Relaxed structures from a DFT study of an adlayer of N(CH3)2 on Mo(321)

They can include metastable forms and reference structures, such as a clean host or a free molecule. Learned potentials proposed many of the starting structures, and made any amorphous part.

A slab (C8H24Mo66N4), relaxed in rev-vdW-DF2 with the first 30 atoms held:
102
Lattice="9.9571 0 0 -1.9914 11.1768 0 0 0 25" pbc="T T F"
Mo 0 0 6
Mo 7.966 1.863 6
Mo 5.974 3.726 6
Mo 3.983 5.588 6
Mo 1.991 7.451 6
Mo 0 9.314 6
Mo 2.987 0.532 6.841
Mo 0.996 2.395 6.841
Mo 8.961 4.258 6.841
Mo 6.97 6.121 6.841
Mo 4.978 7.983 6.841
Mo 2.987 9.846 6.841
Mo 5.974 1.065 7.683
Mo 3.983 2.927 7.683
Mo 1.991 4.79 7.683
Mo 0 6.653 7.683
Mo 7.966 8.516 7.683
Mo 5.974 10.379 7.683
Mo 8.961 1.597 8.525
Mo 6.97 3.46 8.525
Mo 4.978 5.322 8.525
Mo 2.987 7.185 8.525
Mo 0.996 9.048 8.525
Mo -0.996 10.911 8.525
Mo 3.983 0.266 9.366
Mo 1.991 2.129 9.366
Mo 0 3.992 9.366
Mo 7.966 5.854 9.366
Mo 5.974 7.717 9.366
Mo 3.983 9.58 9.366
Mo 6.994 0.808 10.212
Mo 4.996 2.675 10.215
Mo 2.997 4.528 10.237
Mo 1.01 6.387 10.226
Mo -0.975 8.259 10.211
Mo 6.988 10.131 10.214
Mo 0.049 1.318 11.071
Mo 8.005 3.178 11.07
Mo 6.008 5.032 11.062
Mo 4.008 6.891 11.061
Mo 2.029 8.746 11.067
Mo 0.032 10.625 11.06
Mo 4.988 0.005 11.827
Mo 6.962 7.472 11.815
Mo 3.006 1.878 11.907
Mo 0.992 3.76 11.911
Mo -1 5.62 11.885
Mo 4.991 9.324 11.895
Mo 7.97 0.511 12.764
Mo 5.976 2.343 12.767
Mo 3.972 4.219 12.79
Mo 1.954 6.048 12.841
Mo -0.009 7.934 12.767
Mo 7.954 9.796 12.771
Mo 6.977 4.859 13.449
Mo 4.973 6.704 13.44
Mo 2.966 8.551 13.447
Mo 1.008 10.413 13.438
Mo 1.003 1.136 13.474
Mo 8.974 3.004 13.455
Mo 4.033 1.509 14.27
Mo 7.938 7.196 14.289
Mo 5.958 8.993 14.286
Mo 4.004 10.898 14.305
Mo 1.981 3.367 14.466
Mo -0.021 5.32 14.469
H 4.758 4.192 15.853
H 0.575 8.126 15.88
H 8.557 0.384 16.008
N 3.426 2.542 16.005
N -0.942 6.643 16.026
N 5.098 10.034 15.984
H 9.287 2.687 16.087
N 0.843 4.185 16.098
H 3.688 8.508 16.426
C 4.476 3.413 16.575
H 2.261 5.684 16.589
C -0.195 7.788 16.589
H 2.185 0.947 16.668
H 7.552 5.246 16.682
C 5.964 10.976 16.717
H 5.381 2.82 16.816
C -0.051 3.251 16.805
H -0.872 8.641 16.794
C 4.332 9.229 16.952
C 2.977 1.607 17.051
C 1.576 4.982 17.09
C 8.098 6.124 17.056
H 7.353 0.494 17.336
H 7.356 6.894 17.348
H 3.819 0.973 17.393
H 0.524 2.52 17.401
H 6.648 10.425 17.393
H 9.234 3.789 17.495
H 4.132 3.893 17.509
H 0.288 7.509 17.545
H 5.015 8.666 17.618
H 3.694 9.875 17.587
H 0.882 5.554 17.727
H 2.163 4.328 17.756
H 2.597 2.15 17.939
H 8.651 5.842 17.973

A slab (C10H30Mo66N5), relaxed in rev-vdW-DF2 with the first 30 atoms held:
111
Lattice="9.9571 0 0 -1.9914 11.1768 0 0 0 25" pbc="T T F"
Mo 0 0 6
Mo 7.966 1.863 6
Mo 5.974 3.726 6
Mo 3.983 5.588 6
Mo 1.991 7.451 6
Mo 0 9.314 6
Mo 2.987 0.532 6.841
Mo 0.996 2.395 6.841
Mo 8.961 4.258 6.841
Mo 6.97 6.121 6.841
Mo 4.978 7.983 6.841
Mo 2.987 9.846 6.841
Mo 5.974 1.065 7.683
Mo 3.983 2.927 7.683
Mo 1.991 4.79 7.683
Mo 0 6.653 7.683
Mo 7.966 8.516 7.683
Mo 5.974 10.379 7.683
Mo 8.961 1.597 8.525
Mo 6.97 3.46 8.525
Mo 4.978 5.322 8.525
Mo 2.987 7.185 8.525
Mo 0.996 9.048 8.525
Mo -0.996 10.911 8.525
Mo 3.983 0.266 9.366
Mo 1.991 2.129 9.366
Mo 0 3.992 9.366
Mo 7.966 5.854 9.366
Mo 5.974 7.717 9.366
Mo 3.983 9.58 9.366
Mo 6.996 0.814 10.201
Mo 5.002 2.687 10.209
Mo 3.001 4.533 10.23
Mo 1.011 6.391 10.227
Mo -0.988 8.256 10.231
Mo 6.988 10.121 10.22
Mo 0.045 1.307 11.068
Mo 8.011 3.184 11.067
Mo 6.019 5.045 11.063
Mo 4.015 6.896 11.067
Mo 2.018 8.743 11.057
Mo 0.024 10.617 11.059
Mo 4.973 0.01 11.78
Mo 3.006 1.871 11.883
Mo 1.002 3.75 11.894
Mo -0.997 5.625 11.892
Mo 6.952 7.493 11.889
Mo 4.969 9.345 11.867
Mo 7.967 0.496 12.749
Mo 5.984 2.35 12.739
Mo 3.985 4.224 12.779
Mo 1.959 6.045 12.827
Mo -0.031 7.922 12.789
Mo 7.921 9.777 12.82
Mo 8.995 2.991 13.448
Mo 4.976 6.728 13.44
Mo 2.984 8.574 13.434
Mo 0.991 10.407 13.423
Mo 1.004 1.117 13.461
Mo 7.005 4.883 13.466
Mo 4.033 1.502 14.235
Mo 3.966 10.918 14.256
Mo 2.053 3.348 14.439
Mo 0.047 5.274 14.448
Mo 5.91 9.09 14.443
Mo 7.904 7.131 14.455
H 8.58 0.682 15.836
H 4.902 4.079 15.808
N 3.492 2.506 16.007
H 5.397 6.299 16.035
N -0.697 6.525 16.029
N 5.007 10.461 16.031
N 1.012 4.194 16.088
H 1.238 7.451 16.071
N 6.71 7.968 16.087
H -0.099 8.593 16.073
H 9.094 3.209 16.416
C 4.593 3.328 16.549
H 2.614 5.518 16.468
C 0.222 7.614 16.464
C 7.786 0.42 16.55
H 0.548 2.158 16.592
H 7.876 9.671 16.57
H 2.294 0.882 16.675
H 7.149 1.314 16.695
C 5.729 7.079 16.743
H 3.414 9.222 16.702
H 5.471 2.693 16.779
C 0.178 3.178 16.779
H 7.923 5.089 16.816
C 1.866 4.934 17.027
C 3.027 1.601 17.069
H 4.843 7.635 17.085
C 7.32 8.867 17.078
C 4.067 10.024 17.076
C 8.645 5.838 17.173
H 3.425 10.865 17.398
H 8.241 0.176 17.53
H 3.877 1.028 17.485
H 4.303 3.837 17.487
H 6.158 6.568 17.623
H 0.267 7.673 17.566
H 2.391 4.242 17.702
H 1.295 5.63 17.661
H 8.024 8.343 17.743
H 6.552 9.319 17.721
H -0.564 5.329 17.795
H 8.118 6.537 17.835
H 2.569 2.156 17.911
H 0.17 3.342 17.872
H 4.598 9.663 17.98

A slab (C10H30Mo66N5), relaxed in rev-vdW-DF2 with the first 30 atoms held:
111
Lattice="9.9571 0 0 -1.9914 11.1768 0 0 0 25" pbc="T T F"
Mo 0 0 6
Mo 7.966 1.863 6
Mo 5.974 3.726 6
Mo 3.983 5.588 6
Mo 1.991 7.451 6
Mo 0 9.314 6
Mo 2.987 0.532 6.841
Mo 0.996 2.395 6.841
Mo 8.961 4.258 6.841
Mo 6.97 6.121 6.841
Mo 4.978 7.983 6.841
Mo 2.987 9.846 6.841
Mo 5.974 1.065 7.683
Mo 3.983 2.927 7.683
Mo 1.991 4.79 7.683
Mo 0 6.653 7.683
Mo 7.966 8.516 7.683
Mo 5.974 10.379 7.683
Mo 8.961 1.597 8.525
Mo 6.97 3.46 8.525
Mo 4.978 5.322 8.525
Mo 2.987 7.185 8.525
Mo 0.996 9.048 8.525
Mo -0.996 10.911 8.525
Mo 3.983 0.266 9.366
Mo 1.991 2.129 9.366
Mo 0 3.992 9.366
Mo 7.966 5.854 9.366
Mo 5.974 7.717 9.366
Mo 3.983 9.58 9.366
Mo 6.981 0.805 10.226
Mo 4.998 2.667 10.214
Mo 3.004 4.529 10.224
Mo 1.012 6.386 10.226
Mo -0.97 8.264 10.205
Mo 6.988 10.13 10.217
Mo 4.014 6.893 11.045
Mo 0.03 1.307 11.055
Mo 8.004 3.174 11.058
Mo 6.01 5.02 11.057
Mo 2.032 8.76 11.069
Mo 0.034 10.633 11.06
Mo 6.976 7.467 11.806
Mo 4.98 0.028 11.889
Mo 2.978 1.886 11.852
Mo 1.006 3.727 11.94
Mo -0.991 5.618 11.877
Mo 4.992 9.328 11.904
Mo 7.936 0.485 12.791
Mo 5.962 2.344 12.78
Mo 3.975 4.206 12.782
Mo 1.991 6.077 12.786
Mo -0.003 7.938 12.772
Mo 7.977 9.799 12.761
Mo 8.952 3.046 13.446
Mo 4.993 6.682 13.413
Mo 2.976 8.572 13.438
Mo 1.025 1.048 13.502
Mo 6.999 4.863 13.453
Mo 1.044 10.442 13.458
Mo 4.062 1.579 14.337
Mo 7.984 7.175 14.294
Mo 5.941 8.932 14.263
Mo 1.903 3.359 14.373
Mo 0.059 5.382 14.491
Mo 4.036 10.907 14.462
H 3.134 6.014 15.435
H 8.696 1.117 15.621
N 0.804 1.685 15.555
H 8.986 2.905 15.599
H 6.574 2.689 15.726
C 9.377 1.913 15.968
N 1.528 4.737 16.007
N 4.995 9.616 16.043
N 5.268 1.047 16.052
N -0.982 6.529 16.065
H 0.437 8.103 16.078
H 3.238 8.414 16.079
H 2.458 0.566 16.197
C 2.695 5.577 16.342
C 1.442 0.806 16.537
H 7.587 4.99 16.532
H 6.83 10.561 16.506
C 6.066 2.179 16.558
H -1.083 11.019 16.646
C 4.107 8.653 16.715
H 3.472 4.97 16.849
C -0.266 7.609 16.765
H 4.642 7.708 16.933
H 2.117 10.665 16.918
C 8.066 5.857 17.012
H 2.396 6.391 17.031
C 5.986 10.086 17.018
H 9.273 1.994 17.07
H 5.417 2.916 17.073
H -0.973 8.372 17.147
C 4.676 0.378 17.22
H 0.031 3.806 17.21
H 6.82 1.827 17.29
C 1.015 4.265 17.3
H 7.266 6.547 17.344
H 1.496 1.288 17.536
H 0.292 7.209 17.634
H 6.383 9.232 17.601
H 3.728 9.056 17.674
H 5.559 10.813 17.739
H 4.002 1.062 17.77
H 1.711 3.531 17.751
H 5.468 0.069 17.925
H 8.608 5.517 17.913
H 0.93 5.108 18.011

A slab (C10H30Mo66N5), relaxed in rev-vdW-DF2 with the first 30 atoms held:
111
Lattice="9.9571 0 0 -1.9914 11.1768 0 0 0 25" pbc="T T F"
Mo 0 0 6
Mo 7.966 1.863 6
Mo 5.974 3.726 6
Mo 3.983 5.588 6
Mo 1.991 7.451 6
Mo 0 9.314 6
Mo 2.987 0.532 6.841
Mo 0.996 2.395 6.841
Mo 8.961 4.258 6.841
Mo 6.97 6.121 6.841
Mo 4.978 7.983 6.841
Mo 2.987 9.846 6.841
Mo 5.974 1.065 7.683
Mo 3.983 2.927 7.683
Mo 1.991 4.79 7.683
Mo 0 6.653 7.683
Mo 7.966 8.516 7.683
Mo 5.974 10.379 7.683
Mo 8.961 1.597 8.525
Mo 6.97 3.46 8.525
Mo 4.978 5.322 8.525
Mo 2.987 7.185 8.525
Mo 0.996 9.048 8.525
Mo -0.996 10.911 8.525
Mo 3.983 0.266 9.366
Mo 1.991 2.129 9.366
Mo 0 3.992 9.366
Mo 7.966 5.854 9.366
Mo 5.974 7.717 9.366
Mo 3.983 9.58 9.366
Mo 6.981 0.827 10.234
Mo 4.999 2.666 10.224
Mo 3.009 4.523 10.223
Mo 1.024 6.389 10.204
Mo -0.982 8.268 10.204
Mo 6.979 10.121 10.224
Mo 2.028 8.757 11.044
Mo 0.032 10.624 11.041
Mo 0.035 1.308 11.059
Mo 7.987 3.186 11.089
Mo 6.023 5.017 11.08
Mo 4.032 6.9 11.056
Mo 4.991 0.019 11.836
Mo -0.986 5.611 11.817
Mo 3.01 1.866 11.914
Mo 0.99 3.745 11.899
Mo 6.992 7.468 11.902
Mo 4.975 9.348 11.876
Mo 0.009 7.931 12.749
Mo 7.946 0.455 12.806
Mo 3.926 4.207 12.755
Mo 1.986 6.074 12.768
Mo 7.95 9.816 12.776
Mo 5.956 2.368 12.907
Mo 0.986 1.089 13.43
Mo 9.05 2.976 13.43
Mo 4.964 6.753 13.415
Mo 3.001 8.581 13.441
Mo 0.995 10.395 13.428
Mo 7.001 4.836 13.546
Mo 8.019 7.145 14.246
Mo 3.88 1.445 14.311
Mo 0.099 5.354 14.321
Mo 3.975 10.819 14.348
Mo 1.982 3.442 14.453
Mo 5.959 9 14.473
N 6.398 3.324 14.95
H 6.102 5.441 15.295
H 7.984 1.974 15.377
H 4.619 4.425 15.439
C 5.705 4.397 15.637
H 1.093 0.693 15.758
H 2.756 6.216 15.827
H -1.002 9.546 15.789
C 7.233 2.598 15.907
N 1.232 4.765 16.046
N 7.357 8.175 15.999
N 2.742 2.048 16.05
N 4.798 9.911 16.119
H 3.228 8.479 16.203
C 1.794 1.036 16.546
H 6.606 1.902 16.494
H 8.353 0.098 16.561
H 7.745 3.285 16.602
C 2.124 5.786 16.618
C -1.496 8.963 16.577
H 5.928 4.419 16.72
H 5.798 6.936 16.74
H -0.128 3.312 16.761
H 2.326 0.137 16.917
C 3.802 9.132 16.878
H 4.168 3.32 16.993
H -0.741 8.291 17.033
C 0.42 4.189 17.125
H 1.542 6.608 17.083
C 6.748 7.379 17.071
C 5.57 10.712 17.076
C 3.507 2.485 17.227
H 1.183 1.441 17.377
H 2.768 5.345 17.406
H 7.425 6.562 17.396
H 8.099 9.647 17.369
H 3.088 9.807 17.39
H -0.311 4.927 17.515
H 6.911 0.243 17.627
H 4.126 1.651 17.617
H 4.285 8.502 17.649
H 6.04 10.06 17.834
H 2.835 2.801 18.048
H 1.056 3.879 17.976
H 6.539 8.004 17.959

A slab (C10H30Mo66N5), relaxed in rev-vdW-DF2 with the first 30 atoms held:
111
Lattice="9.9571 0 0 -1.9914 11.1768 0 0 0 25" pbc="T T F"
Mo 0 0 6
Mo 7.966 1.863 6
Mo 5.974 3.726 6
Mo 3.983 5.588 6
Mo 1.991 7.451 6
Mo 0 9.314 6
Mo 2.987 0.532 6.841
Mo 0.996 2.395 6.841
Mo 8.961 4.258 6.841
Mo 6.97 6.121 6.841
Mo 4.978 7.983 6.841
Mo 2.987 9.846 6.841
Mo 5.974 1.065 7.683
Mo 3.983 2.927 7.683
Mo 1.991 4.79 7.683
Mo 0 6.653 7.683
Mo 7.966 8.516 7.683
Mo 5.974 10.379 7.683
Mo 8.961 1.597 8.525
Mo 6.97 3.46 8.525
Mo 4.978 5.322 8.525
Mo 2.987 7.185 8.525
Mo 0.996 9.048 8.525
Mo -0.996 10.911 8.525
Mo 3.983 0.266 9.366
Mo 1.991 2.129 9.366
Mo 0 3.992 9.366
Mo 7.966 5.854 9.366
Mo 5.974 7.717 9.366
Mo 3.983 9.58 9.366
Mo 6.986 0.815 10.228
Mo 4.996 2.667 10.221
Mo 3.012 4.534 10.205
Mo 1.009 6.397 10.214
Mo -0.982 8.257 10.229
Mo 6.996 10.125 10.209
Mo 4.017 6.894 11.048
Mo 0.044 1.317 11.082
Mo 8.003 3.18 11.056
Mo 6.031 5.028 11.062
Mo 2.016 8.764 11.055
Mo 0.031 10.646 11.087
Mo 1.002 3.73 11.836
Mo 4.984 9.322 11.815
Mo 4.983 0.019 11.905
Mo 2.994 1.892 11.899
Mo -0.984 5.592 11.918
Mo 6.972 7.473 11.876
Mo 7.941 0.465 12.714
Mo 5.965 2.356 12.807
Mo 3.995 4.223 12.768
Mo 1.977 6.077 12.758
Mo -0.01 7.953 12.781
Mo 7.958 9.788 12.784
Mo 4.993 6.715 13.419
Mo 2.979 8.565 13.425
Mo 8.978 2.941 13.502
Mo 6.994 4.847 13.467
Mo 0.975 10.457 13.459
Mo 1.055 1.158 13.56
Mo 2.156 3.516 14.315
Mo 0.03 5.305 14.292
Mo 5.974 9.011 14.303
Mo 3.953 10.798 14.266
Mo 4.059 1.618 14.453
Mo 7.926 7.135 14.466
N -0.235 1.81 15.289
H 7.296 10.919 15.295
H 4.846 4.472 15.677
H 0.918 7.923 15.713
N 5.057 0.427 16.037
C 9.35 0.589 15.999
N 3.375 2.989 16.023
H 0.342 3.746 16.043
N -0.584 6.454 16
H 5.087 6.654 16.058
N 6.705 8.033 16.079
H 1.514 10.161 16.204
C -0.264 2.845 16.326
H 6.547 1.887 16.38
H 8.384 0.691 16.52
H 8.656 3.172 16.513
C 4.232 4.087 16.503
C 0.466 7.344 16.531
H 8.258 9.363 16.624
H 0.165 0.353 16.758
H 7.929 5.119 16.798
C 5.665 7.258 16.775
C 2.303 10.615 16.822
C 5.956 1.148 16.942
H 2.092 1.544 16.89
H 3.615 4.918 16.902
H 1.266 6.747 17.016
C 8.76 5.754 17.136
C 7.38 8.879 17.07
C 2.723 2.39 17.192
H 2.966 9.802 17.182
H 0.147 2.485 17.287
H 4.898 3.743 17.318
H 4.957 7.933 17.295
H 0.058 8.039 17.289
H 6.642 0.442 17.451
H 6.103 6.576 17.53
H 6.697 9.657 17.463
H 5.398 1.674 17.739
H 2.106 3.137 17.726
H -0.453 5.124 17.663
H 1.832 11.081 17.708
H 3.474 2.03 17.917
H 8.372 6.47 17.88
H 7.713 8.283 17.939

A slab (C12H36Mo66N6), relaxed in rev-vdW-DF2 with the first 30 atoms held:
120
Lattice="9.9571 0 0 -1.9914 11.1768 0 0 0 25" pbc="T T F"
Mo 0 0 6
Mo 7.966 1.863 6
Mo 5.974 3.726 6
Mo 3.983 5.588 6
Mo 1.991 7.451 6
Mo 0 9.314 6
Mo 2.987 0.532 6.841
Mo 0.996 2.395 6.841
Mo 8.961 4.258 6.841
Mo 6.97 6.121 6.841
Mo 4.978 7.983 6.841
Mo 2.987 9.846 6.841
Mo 5.974 1.065 7.683
Mo 3.983 2.927 7.683
Mo 1.991 4.79 7.683
Mo 0 6.653 7.683
Mo 7.966 8.516 7.683
Mo 5.974 10.379 7.683
Mo 8.961 1.597 8.525
Mo 6.97 3.46 8.525
Mo 4.978 5.322 8.525
Mo 2.987 7.185 8.525
Mo 0.996 9.048 8.525
Mo -0.996 10.911 8.525
Mo 3.983 0.266 9.366
Mo 1.991 2.129 9.366
Mo 0 3.992 9.366
Mo 7.966 5.854 9.366
Mo 5.974 7.717 9.366
Mo 3.983 9.58 9.366
Mo 6.984 0.836 10.231
Mo 5.01 2.677 10.226
Mo 3.012 4.524 10.232
Mo 1.017 6.374 10.216
Mo -0.991 8.257 10.215
Mo 6.978 10.128 10.222
Mo 4.026 6.889 11.047
Mo 2.015 8.739 11.03
Mo 0.02 10.615 11.032
Mo 0.032 1.314 11.062
Mo 7.998 3.199 11.101
Mo 6.032 5.034 11.08
Mo 4.988 0.027 11.804
Mo 3.021 1.859 11.881
Mo 1.004 3.74 11.911
Mo -0.979 5.629 11.891
Mo 6.957 7.492 11.878
Mo 4.954 9.345 11.851
Mo -0.03 7.921 12.748
Mo 7.943 0.471 12.79
Mo 3.952 4.194 12.765
Mo 1.972 6.053 12.814
Mo 7.907 9.786 12.785
Mo 6.005 2.408 12.916
Mo 0.983 1.077 13.419
Mo 4.987 6.742 13.425
Mo 2.981 8.555 13.392
Mo 0.966 10.371 13.382
Mo 9.051 2.985 13.452
Mo 7.03 4.925 13.542
Mo 3.91 1.408 14.267
Mo 3.92 10.866 14.272
Mo 2.044 3.334 14.432
Mo 7.998 7.192 14.446
Mo 0.148 5.328 14.467
Mo 5.856 9.025 14.454
N 6.442 3.464 14.988
H 8.133 2.187 15.298
H 4.476 4.094 15.543
H 0.993 0.703 15.748
H 5.715 5.349 15.71
H 1.486 7.511 15.695
C 5.529 4.261 15.834
H 0.262 8.76 15.8
C 7.471 2.901 15.856
N -0.474 6.742 15.983
H -1.576 9.831 15.967
N 2.841 1.748 16.065
N 1.319 4.42 16.113
H 2.863 5.868 16.082
H 3.231 8.308 16.112
N 7.012 8.25 16.076
N 4.552 9.955 16.086
C 0.557 7.784 16.214
H 8.077 3.686 16.335
C 1.85 0.739 16.453
H 5.215 7.222 16.544
H 0.312 10.906 16.489
H 7.878 0.324 16.646
H 0.136 2.724 16.565
H 7.026 2.283 16.656
C 3.492 9.174 16.738
C 7.825 9.28 16.736
C 2.332 5.232 16.807
H 4.683 2.369 16.932
H 5.677 4.041 16.909
H 2.58 9.782 16.892
C 6.139 7.556 17.04
C 0.675 3.523 17.088
C 5.039 10.939 17.057
C 3.743 1.89 17.215
H 8.292 5.438 17.157
H 6.231 0.472 17.341
H 3.068 4.581 17.313
C -0.942 6.256 17.282
H 0.766 7.903 17.293
H 7.203 9.991 17.296
H 1.421 0.948 17.456
H 6.604 6.668 17.489
H -1.411 8.857 17.454
H 3.989 0.891 17.624
H 1.886 5.878 17.586
H 1.434 3.067 17.74
H -0.038 4.039 17.747
H 3.812 8.799 17.731
H -0.102 5.896 17.893
H 8.533 7.05 17.87
H 5.859 8.238 17.86
H 3.296 2.474 18.046
H 5.362 10.445 17.996

A slab (C12H36Mo66N6), relaxed in rev-vdW-DF2 with the first 30 atoms held:
120
Lattice="9.9571 0 0 -1.9914 11.1768 0 0 0 25" pbc="T T F"
Mo 0 0 6
Mo 7.966 1.863 6
Mo 5.974 3.726 6
Mo 3.983 5.588 6
Mo 1.991 7.451 6
Mo 0 9.314 6
Mo 2.987 0.532 6.841
Mo 0.996 2.395 6.841
Mo 8.961 4.258 6.841
Mo 6.97 6.121 6.841
Mo 4.978 7.983 6.841
Mo 2.987 9.846 6.841
Mo 5.974 1.065 7.683
Mo 3.983 2.927 7.683
Mo 1.991 4.79 7.683
Mo 0 6.653 7.683
Mo 7.966 8.516 7.683
Mo 5.974 10.379 7.683
Mo 8.961 1.597 8.525
Mo 6.97 3.46 8.525
Mo 4.978 5.322 8.525
Mo 2.987 7.185 8.525
Mo 0.996 9.048 8.525
Mo -0.996 10.911 8.525
Mo 3.983 0.266 9.366
Mo 1.991 2.129 9.366
Mo 0 3.992 9.366
Mo 7.966 5.854 9.366
Mo 5.974 7.717 9.366
Mo 3.983 9.58 9.366
Mo 6.984 0.803 10.216
Mo 5.004 2.676 10.201
Mo 3.009 4.54 10.219
Mo 1.016 6.389 10.227
Mo -0.979 8.259 10.231
Mo 6.983 10.116 10.233
Mo 0.02 1.29 11.047
Mo 8.006 3.175 11.048
Mo 4.026 6.908 11.049
Mo 6.023 5.036 11.052
Mo 2.026 8.759 11.069
Mo 0.024 10.622 11.051
Mo 2.97 1.877 11.806
Mo 4.972 0.035 11.86
Mo 1.012 3.712 11.911
Mo -0.975 5.621 11.894
Mo 6.972 7.486 11.88
Mo 4.97 9.352 11.914
Mo 5.966 2.356 12.73
Mo 3.99 4.222 12.742
Mo 7.918 0.465 12.792
Mo 1.992 6.076 12.786
Mo -0.011 7.935 12.787
Mo 7.937 9.757 12.834
Mo 8.976 3.014 13.422
Mo 5.007 6.716 13.416
Mo 2.988 8.604 13.431
Mo 1.026 10.444 13.442
Mo 1.009 1.023 13.47
Mo 7.043 4.875 13.454
Mo 4.007 1.612 14.275
Mo 1.957 3.306 14.33
Mo 3.964 11.007 14.445
Mo 0.172 5.342 14.472
Mo 7.968 7.083 14.456
Mo 5.868 8.956 14.488
H 3.054 6.075 15.436
H 8.604 1.212 15.519
N 0.747 1.607 15.517
H 6.609 2.9 15.507
H 9.059 2.985 15.54
H 5.367 5.97 15.624
H 0.709 8.175 15.746
C 9.339 1.949 15.894
N 5.205 1.381 16.014
N 1.679 4.567 16.042
H 2.22 0.233 16.126
N -0.599 6.539 16.051
N 6.625 7.64 16.072
H 3.37 8.268 16.056
N 4.728 9.898 16.12
C 2.834 5.438 16.304
C 1.229 0.585 16.446
C 5.982 2.587 16.358
H -1.426 10.877 16.44
H 3.728 4.821 16.521
C 5.78 6.514 16.498
H 5.308 3.426 16.616
C 0.243 7.628 16.581
H 8.575 4.687 16.724
C 3.694 9.059 16.753
H 6.478 10.808 16.916
H 9.196 2.025 16.994
H 7.658 9.22 17.026
H 2.8 9.63 17.049
H 3.877 0.1 17.078
H 7.011 0.581 17.136
C 8.937 5.642 17.137
H 6.344 5.759 17.073
H 4.947 6.853 17.133
C 5.408 10.737 17.127
C 4.499 0.985 17.241
H 6.631 2.412 17.243
H 2.657 6.076 17.194
H 1.038 7.213 17.226
H -0.33 8.348 17.187
C 1.485 3.854 17.317
C 7.09 8.32 17.282
H 0.541 3.315 17.366
H 1.29 0.971 17.487
H 2.309 3.132 17.473
H 3.845 1.804 17.597
H 4.083 8.574 17.668
H -0.179 5.449 17.813
H 8.126 6.047 17.756
H 7.741 7.687 17.899
H 6.241 8.597 17.923
H 5.208 0.763 18.061
H 5.286 10.324 18.142
H 1.524 4.557 18.172

A slab (C12H36Mo66N6), relaxed in rev-vdW-DF2 with the first 30 atoms held:
120
Lattice="9.9571 0 0 -1.9914 11.1768 0 0 0 25" pbc="T T F"
Mo 0 0 6
Mo 7.966 1.863 6
Mo 5.974 3.726 6
Mo 3.983 5.588 6
Mo 1.991 7.451 6
Mo 0 9.314 6
Mo 2.987 0.532 6.841
Mo 0.996 2.395 6.841
Mo 8.961 4.258 6.841
Mo 6.97 6.121 6.841
Mo 4.978 7.983 6.841
Mo 2.987 9.846 6.841
Mo 5.974 1.065 7.683
Mo 3.983 2.927 7.683
Mo 1.991 4.79 7.683
Mo 0 6.653 7.683
Mo 7.966 8.516 7.683
Mo 5.974 10.379 7.683
Mo 8.961 1.597 8.525
Mo 6.97 3.46 8.525
Mo 4.978 5.322 8.525
Mo 2.987 7.185 8.525
Mo 0.996 9.048 8.525
Mo -0.996 10.911 8.525
Mo 3.983 0.266 9.366
Mo 1.991 2.129 9.366
Mo 0 3.992 9.366
Mo 7.966 5.854 9.366
Mo 5.974 7.717 9.366
Mo 3.983 9.58 9.366
Mo 7.005 0.807 10.19
Mo 4.991 2.687 10.2
Mo 2.997 4.535 10.227
Mo -0.982 8.238 10.241
Mo 6.998 10.106 10.222
Mo 0.992 6.404 10.259
Mo 8.01 3.186 11.039
Mo 6.009 5.047 11.042
Mo 0.051 1.308 11.054
Mo 4.008 6.896 11.054
Mo 2.006 8.76 11.071
Mo 0.037 10.593 11.07
Mo 4.987 0.015 11.79
Mo 3 1.874 11.872
Mo 0.994 3.757 11.903
Mo -1 5.628 11.913
Mo 6.979 7.475 11.916
Mo 4.978 9.344 11.873
Mo 7.987 0.515 12.712
Mo 5.995 2.351 12.698
Mo 3.957 4.223 12.789
Mo 1.966 6.029 12.813
Mo 7.91 9.777 12.792
Mo -0.024 7.931 12.971
Mo 1.014 1.12 13.433
Mo 9.001 2.989 13.446
Mo 6.963 4.832 13.431
Mo 4.963 6.698 13.416
Mo 3.044 8.543 13.396
Mo 1.03 10.443 13.501
Mo 4.038 1.534 14.212
Mo 3.984 10.964 14.261
Mo 5.907 9.11 14.415
Mo 2.038 3.363 14.466
Mo -0.099 5.136 14.51
Mo 7.761 7.063 14.529
N 0.562 8.948 14.956
H 2.46 7.874 15.276
H -1.21 10.015 15.415
H 6.667 4.45 15.551
H 8.946 0.681 15.731
H 5.07 6.236 15.778
C 1.514 8.209 15.776
C -0.505 9.311 15.882
N 5.24 10.667 15.918
N 3.362 2.342 16.042
H 4.693 3.978 16.126
N 1.114 4.299 16.148
N 8.407 5.636 16.101
H 1.062 7.258 16.098
N 6.394 7.885 16.132
H 2.676 5.719 16.228
H -1.066 8.401 16.179
H 3.13 10.419 16.207
H 7.975 3.522 16.313
C 7.48 4.505 16.315
C 8.144 0.496 16.463
H 0.167 2.433 16.453
H 1.951 0.849 16.567
H 7.614 1.452 16.634
C 5.36 6.942 16.583
C 4.456 3.073 16.698
H 1.806 8.786 16.678
H 5.376 2.454 16.755
H -0.103 9.754 16.818
C 4.094 10.435 16.799
C 2.882 1.288 16.948
C 2.016 5.172 16.916
H 4.447 7.468 16.922
C 0.507 3.299 17.041
H 3.623 0.474 17.055
H 7.42 9.507 17.073
H 6.941 4.613 17.277
C 6.793 8.652 17.328
H 4.113 9.461 17.316
H 8.584 0.179 17.428
C 8.815 6.115 17.431
H 5.716 6.33 17.436
H -0.566 7.045 17.371
H 5.976 0.064 17.546
H -0.358 3.675 17.606
H 2.641 4.566 17.591
H 1.479 5.898 17.55
H 4.192 3.354 17.738
H 1.243 2.956 17.783
H 5.905 9.035 17.857
H 2.702 1.684 17.968
H -0.525 5.385 17.973
H 7.931 6.294 18.063
H 7.339 8.033 18.056
